Relaxed structures from a DFT study of AlH2Cl adsorbed on Cu(111)

They can include metastable forms and reference structures, such as a clean host or a free molecule. Learned potentials proposed many of the starting structures, and made any amorphous part.

A slab (AlClCu64H2), relaxed in rev-vdW-DF2 with the first 32 atoms held:
68
Lattice="10.2041 0 0 -5.102 8.837 0 0 0 22.5" pbc="T T F"
Cu 1.276 0.736 6
Cu 3.826 0.736 6
Cu 6.378 0.736 6
Cu 8.929 0.736 6
Cu 0 2.946 6
Cu 2.551 2.946 6
Cu 5.102 2.946 6
Cu 7.653 2.946 6
Cu -1.276 5.155 6
Cu 1.275 5.155 6
Cu 3.826 5.155 6
Cu 6.378 5.155 6
Cu -2.551 7.364 6
Cu 0 7.364 6
Cu 2.551 7.364 6
Cu 5.102 7.364 6
Cu 0 0 8.083
Cu 2.551 0 8.083
Cu 5.102 0 8.083
Cu 7.653 0 8.083
Cu -1.276 2.209 8.083
Cu 1.275 2.209 8.083
Cu 3.826 2.209 8.083
Cu 6.378 2.209 8.083
Cu -2.551 4.418 8.083
Cu 0 4.418 8.083
Cu 2.551 4.418 8.083
Cu 5.102 4.418 8.083
Cu -3.827 6.628 8.083
Cu -1.276 6.628 8.083
Cu 1.276 6.628 8.083
Cu 3.826 6.628 8.083
Cu -0.035 1.489 10.13
Cu 2.514 1.494 10.15
Cu 1.245 3.704 10.129
Cu 3.796 3.704 10.147
Cu 2.512 5.91 10.145
Cu 5.068 5.911 10.142
Cu -3.861 8.117 10.146
Cu 1.245 8.118 10.139
Cu 3.791 8.125 10.145
Cu 5.073 1.494 10.154
Cu 7.619 1.5 10.162
Cu -1.33 3.714 10.191
Cu 6.358 3.695 10.168
Cu -2.572 5.903 10.167
Cu -0.04 5.907 10.162
Cu -1.308 8.115 10.154
Cu 6.317 0.734 12.201
Cu 8.904 0.743 12.21
Cu 1.234 0.76 12.212
Cu 3.775 0.766 12.214
Cu -0.002 2.948 12.168
Cu 2.511 2.97 12.212
Cu 5.03 2.964 12.207
Cu 1.257 5.173 12.21
Cu 3.778 5.183 12.208
Cu 6.304 5.197 12.186
Cu -2.603 7.419 12.207
Cu -0.028 7.419 12.2
Cu 2.511 7.388 12.205
Cu 5.054 7.392 12.208
Cu 7.557 2.914 12.284
Cu -1.297 5.256 12.28
H 7.341 2.996 13.903
H -1.483 5.409 13.897
Al -1.256 3.678 14.152
Cl -0.56 3.293 16.099

A slab (AlClCu64H2), relaxed in rev-vdW-DF2 with the first 32 atoms held:
68
Lattice="10.2041 0 0 -5.102 8.837 0 0 0 22.5" pbc="T T F"
Cu 1.276 0.736 6
Cu 3.826 0.736 6
Cu 6.378 0.736 6
Cu 8.929 0.736 6
Cu 0 2.946 6
Cu 2.551 2.946 6
Cu 5.102 2.946 6
Cu 7.653 2.946 6
Cu -1.276 5.155 6
Cu 1.275 5.155 6
Cu 3.826 5.155 6
Cu 6.378 5.155 6
Cu -2.551 7.364 6
Cu 0 7.364 6
Cu 2.551 7.364 6
Cu 5.102 7.364 6
Cu 0 0 8.083
Cu 2.551 0 8.083
Cu 5.102 0 8.083
Cu 7.653 0 8.083
Cu -1.276 2.209 8.083
Cu 1.275 2.209 8.083
Cu 3.826 2.209 8.083
Cu 6.378 2.209 8.083
Cu -2.551 4.418 8.083
Cu 0 4.418 8.083
Cu 2.551 4.418 8.083
Cu 5.102 4.418 8.083
Cu -3.827 6.628 8.083
Cu -1.276 6.628 8.083
Cu 1.276 6.628 8.083
Cu 3.826 6.628 8.083
Cu -0.031 1.492 10.146
Cu -1.306 3.705 10.144
Cu 6.339 3.708 10.146
Cu -2.586 5.913 10.142
Cu 5.071 5.919 10.127
Cu -3.862 8.124 10.14
Cu -1.314 8.119 10.135
Cu 3.793 8.116 10.148
Cu 2.514 1.503 10.155
Cu 5.066 1.498 10.155
Cu 7.62 1.495 10.15
Cu 1.253 3.711 10.195
Cu 3.777 3.691 10.154
Cu -0.024 5.906 10.161
Cu 2.496 5.905 10.159
Cu 1.244 8.117 10.155
Cu 1.216 0.742 12.198
Cu 3.798 0.735 12.196
Cu 6.34 0.767 12.215
Cu 8.879 0.76 12.211
Cu -0.079 2.952 12.189
Cu 5.078 2.98 12.212
Cu 7.602 2.972 12.21
Cu -1.349 5.18 12.198
Cu 3.818 5.204 12.162
Cu 6.334 5.187 12.207
Cu -2.604 7.39 12.202
Cu -0.06 7.421 12.198
Cu 2.521 7.409 12.209
Cu 5.063 7.396 12.209
Cu 2.533 2.9 12.275
Cu 1.178 5.238 12.289
H 2.344 2.739 13.893
H 0.965 5.157 13.911
Al 2.57 4.468 14.151
Cl 3.273 4.861 16.095

A slab (AlClCu64H2), relaxed in rev-vdW-DF2 with the first 32 atoms held:
68
Lattice="10.2041 0 0 -5.102 8.837 0 0 0 22.5" pbc="T T F"
Cu 1.276 0.736 6
Cu 3.826 0.736 6
Cu 6.378 0.736 6
Cu 8.929 0.736 6
Cu 0 2.946 6
Cu 2.551 2.946 6
Cu 5.102 2.946 6
Cu 7.653 2.946 6
Cu -1.276 5.155 6
Cu 1.275 5.155 6
Cu 3.826 5.155 6
Cu 6.378 5.155 6
Cu -2.551 7.364 6
Cu 0 7.364 6
Cu 2.551 7.364 6
Cu 5.102 7.364 6
Cu 0 0 8.083
Cu 2.551 0 8.083
Cu 5.102 0 8.083
Cu 7.653 0 8.083
Cu -1.276 2.209 8.083
Cu 1.275 2.209 8.083
Cu 3.826 2.209 8.083
Cu 6.378 2.209 8.083
Cu -2.551 4.418 8.083
Cu 0 4.418 8.083
Cu 2.551 4.418 8.083
Cu 5.102 4.418 8.083
Cu -3.827 6.628 8.083
Cu -1.276 6.628 8.083
Cu 1.276 6.628 8.083
Cu 3.826 6.628 8.083
Cu -0.034 1.491 10.145
Cu 2.515 1.496 10.146
Cu 5.064 1.492 10.137
Cu 7.619 1.49 10.144
Cu -1.305 3.705 10.15
Cu 1.24 3.698 10.132
Cu 6.341 3.703 10.148
Cu -2.588 5.914 10.147
Cu -0.032 5.913 10.13
Cu -3.86 8.123 10.141
Cu -1.309 8.122 10.143
Cu 3.789 3.715 10.159
Cu 2.537 5.919 10.186
Cu 5.058 5.906 10.161
Cu 1.25 8.111 10.163
Cu 3.78 8.112 10.171
Cu 1.231 0.766 12.21
Cu 3.776 0.763 12.202
Cu 6.325 0.778 12.187
Cu 8.891 0.78 12.195
Cu 5.071 2.944 12.194
Cu -0.051 2.967 12.214
Cu 2.486 2.961 12.202
Cu 7.617 2.97 12.209
Cu -1.32 5.179 12.206
Cu 1.202 5.165 12.178
Cu 6.361 5.178 12.201
Cu -2.593 7.394 12.21
Cu -0.069 7.382 12.2
Cu 5.086 7.409 12.183
Cu 3.829 5.154 12.283
Cu 2.483 7.413 12.295
H 4.154 5.125 13.878
Al 2.461 5.451 14.31
Cl 2.536 7.625 14.786
H 1.927 4.585 15.522

A slab (AlClCu64H2), relaxed in rev-vdW-DF2 with the first 32 atoms held:
68
Lattice="10.2041 0 0 -5.102 8.837 0 0 0 22.5" pbc="T T F"
Cu 1.276 0.736 6
Cu 3.826 0.736 6
Cu 6.378 0.736 6
Cu 8.929 0.736 6
Cu 0 2.946 6
Cu 2.551 2.946 6
Cu 5.102 2.946 6
Cu 7.653 2.946 6
Cu -1.276 5.155 6
Cu 1.275 5.155 6
Cu 3.826 5.155 6
Cu 6.378 5.155 6
Cu -2.551 7.364 6
Cu 0 7.364 6
Cu 2.551 7.364 6
Cu 5.102 7.364 6
Cu 0 0 8.083
Cu 2.551 0 8.083
Cu 5.102 0 8.083
Cu 7.653 0 8.083
Cu -1.276 2.209 8.083
Cu 1.275 2.209 8.083
Cu 3.826 2.209 8.083
Cu 6.378 2.209 8.083
Cu -2.551 4.418 8.083
Cu 0 4.418 8.083
Cu 2.551 4.418 8.083
Cu 5.102 4.418 8.083
Cu -3.827 6.628 8.083
Cu -1.276 6.628 8.083
Cu 1.276 6.628 8.083
Cu 3.826 6.628 8.083
Cu -0.035 1.488 10.145
Cu 5.069 1.49 10.141
Cu 7.618 1.493 10.146
Cu -1.312 3.702 10.145
Cu 1.243 3.702 10.145
Cu -0.035 5.911 10.142
Cu 2.521 5.914 10.143
Cu 1.241 8.12 10.142
Cu 3.795 8.118 10.127
Cu 2.515 1.491 10.153
Cu 3.796 3.705 10.156
Cu 6.341 3.711 10.16
Cu -2.6 5.918 10.193
Cu 5.082 5.896 10.156
Cu -3.845 8.117 10.158
Cu -1.321 8.116 10.166
Cu 1.22 0.783 12.208
Cu 3.788 0.78 12.197
Cu 6.338 0.756 12.202
Cu 8.885 0.759 12.205
Cu 5.041 2.946 12.199
Cu 7.623 2.948 12.2
Cu -0.035 2.967 12.209
Cu 2.505 2.976 12.215
Cu -1.283 5.163 12.183
Cu 1.241 5.178 12.206
Cu 3.761 5.188 12.209
Cu -0.024 7.388 12.19
Cu 2.509 7.394 12.206
Cu 5.04 7.407 12.182
Cu 6.328 5.128 12.285
Cu -2.586 7.421 12.294
H 6.433 4.818 13.88
Al 5.933 6.468 14.317
Cl -2.329 7.435 14.8
H 4.912 6.53 15.524

A slab (AlClCu64H2), relaxed in rev-vdW-DF2 with the first 32 atoms held:
68
Lattice="10.2041 0 0 -5.102 8.837 0 0 0 22.5" pbc="T T F"
Cu 1.276 0.736 6
Cu 3.826 0.736 6
Cu 6.378 0.736 6
Cu 8.929 0.736 6
Cu 0 2.946 6
Cu 2.551 2.946 6
Cu 5.102 2.946 6
Cu 7.653 2.946 6
Cu -1.276 5.155 6
Cu 1.275 5.155 6
Cu 3.826 5.155 6
Cu 6.378 5.155 6
Cu -2.551 7.364 6
Cu 0 7.364 6
Cu 2.551 7.364 6
Cu 5.102 7.364 6
Cu 0 0 8.083
Cu 2.551 0 8.083
Cu 5.102 0 8.083
Cu 7.653 0 8.083
Cu -1.276 2.209 8.083
Cu 1.275 2.209 8.083
Cu 3.826 2.209 8.083
Cu 6.378 2.209 8.083
Cu -2.551 4.418 8.083
Cu 0 4.418 8.083
Cu 2.551 4.418 8.083
Cu 5.102 4.418 8.083
Cu -3.827 6.628 8.083
Cu -1.276 6.628 8.083
Cu 1.276 6.628 8.083
Cu 3.826 6.628 8.083
Cu 1.241 3.704 10.138
Cu -2.584 5.91 10.141
Cu -0.035 5.911 10.139
Cu 2.516 5.909 10.143
Cu 5.067 5.905 10.145
Cu -3.859 8.119 10.149
Cu -1.306 8.12 10.145
Cu 1.238 8.116 10.131
Cu 3.789 8.118 10.144
Cu -0.036 1.49 10.15
Cu 2.523 1.493 10.154
Cu 5.062 1.513 10.155
Cu 7.622 1.505 10.154
Cu -1.324 3.695 10.164
Cu 3.803 3.696 10.158
Cu 6.342 3.69 10.192
Cu 3.782 0.741 12.205
Cu 6.336 0.734 12.175
Cu 8.894 0.739 12.202
Cu 1.237 0.754 12.211
Cu -0.024 2.967 12.191
Cu 2.477 2.968 12.197
Cu -1.313 5.197 12.189
Cu 1.227 5.184 12.2
Cu 3.773 5.205 12.2
Cu 6.338 5.219 12.184
Cu -2.591 7.394 12.212
Cu -0.042 7.381 12.21
Cu 2.504 7.388 12.206
Cu 5.059 7.395 12.211
Cu 5.011 2.994 12.284
Cu 7.644 2.958 12.293
H 4.82 3.263 13.877
Al 5.95 1.961 14.312
Cl 7.787 3.125 14.788
H 5.472 1.062 15.524
